Relaxed crystal structures

Zn2InAsTe2 (Pmn21), relaxed in r2SCAN+rVV10:
{"group": "Pmn2_1", "cell": {"a": 4.301, "b": 12.912, "c": 6.074}, "sites": [["In", "2a", 0, 0.0733, 0], ["As", "2a", 0, 0.9104, 0.744], ["Zn", "2a", 0, 0.7554, -0.0322], ["Te", "2a", 0, 0.2526, 0.7227], ["Zn", "2a", 0, 0.4183, -0.0219], ["Te", "2a", 0, 0.5844, 0.7275]]}

Zn3SnAs2Te2 (P-4m2), relaxed in r2SCAN+rVV10:
{"group": "P-4m2", "cell": {"a": 4.215, "c": 11.915}, "sites": [["Sn", "1a", 0, 0, 0], ["As", "2g", 0, 0.5, 0.1327], ["Zn", "2f", 0.5, 0.5, 0.2377], ["Te", "2g", 0, 0.5, 0.6303], ["Zn", "1d", 0, 0, 0.5]]}

ZnGaSbTe (Pmm2), relaxed in r2SCAN+rVV10:
{"group": "Pmm2", "cell": {"a": 4.305, "b": 12.953, "c": 6.093}, "sites": [["Ga", "1a", 0, 0, 0], ["Sb", "1c", 0.5, 0, 0.2519], ["Ga", "2h", 0.5, 0.1616, 0.5171], ["Sb", "2g", 0, 0.1697, 0.764], ["Zn", "2g", 0, 0.3299, 0.0192], ["Te", "2h", 0.5, 0.3351, 0.274], ["Zn", "1d", 0.5, 0.5, 0.5329], ["Te", "1b", 0, 0.5, 0.7808]]}

ZnGaSbTe (Pmm2), relaxed in r2SCAN+rVV10:
{"group": "Pmm2", "cell": {"a": 4.309, "b": 4.358, "c": 6.066}, "sites": [["Ga", "1a", 0, 0, 0], ["Sb", "1c", 0.5, 0, 0.2424], ["Zn", "1d", 0.5, 0.5, 0.4705], ["Te", "1b", 0, 0.5, 0.7328]]}

ZnInAsTe (Pmn21), relaxed in r2SCAN+rVV10:
{"group": "Pmn2_1", "cell": {"a": 4.284, "b": 7.439, "c": 7.063}, "sites": [["In", "2a", 0, 0.0651, 0], ["As", "2a", 0, 0.0953, 0.37], ["Zn", "2a", 0, 0.404, 0.4771], ["Te", "2a", 0, 0.4231, 0.853]]}

CdZn3Ga4Sb4Te4 (Pm), relaxed in r2SCAN+rVV10:
{"group": "Pm", "cell": {"a": 17.428, "b": 4.329, "c": 6.155, "beta": 89.88}, "sites": [["Ga", "1a", 0.002, 0, 0], ["Sb", "1b", 0.9967, 0.5, 0.2454], ["Ga", "1b", 0.1224, 0.5, 0.4851], ["Sb", "1a", 0.1209, 0, 0.7344], ["Ga", "1a", 0.2435, 0, -0.0145], ["Sb", "1b", 0.2462, 0.5, 0.2332], ["Ga", "1b", 0.3651, 0.5, 0.4994], ["Sb", "1a", 0.3672, 0, 0.7411], ["Cd", "1a", 0.4958, 0, 1], ["Te", "1b", 0.5005, 0.5, 0.2909], ["Zn", "1b", 0.6294, 0.5, 0.5188], ["Te", "1a", 0.6336, 0, 0.7606], ["Zn", "1a", 0.7539, 0, 0.0168], ["Te", "1b", 0.7509, 0.5, 0.2617], ["Zn", "1b", 0.8773, 0.5, 0.5018], ["Te", "1a", 0.8747, 0, 0.7553]]}

CdZn3Ga4Sb4Te4 (R3m), relaxed in r2SCAN+rVV10:
{"group": "R3m", "cell": {"a": 4.335, "c": 85.701}, "sites": [["Ga", "3a", 0, 0, 0], ["Sb", "3a", 0, 0, 0.0312], ["Ga", "3a", 0, 0, 0.1233], ["Te", "3a", 0, 0, 0.1545], ["Zn", "3a", 0, 0, 0.2465], ["Te", "3a", 0, 0, 0.2767], ["Ga", "3a", 0, 0, 0.3745], ["Sb", "3a", 0, 0, 0.4056], ["Zn", "3a", 0, 0, 0.4983], ["Te", "3a", 0, 0, 0.5286], ["Cd", "3a", 0, 0, 0.6243], ["Sb", "3a", 0, 0, 0.6567], ["Ga", "3a", 0, 0, 0.749], ["Sb", "3a", 0, 0, 0.7802], ["Zn", "3a", 0, 0, 0.8725], ["Te", "3a", 0, 0, 0.9028]]}
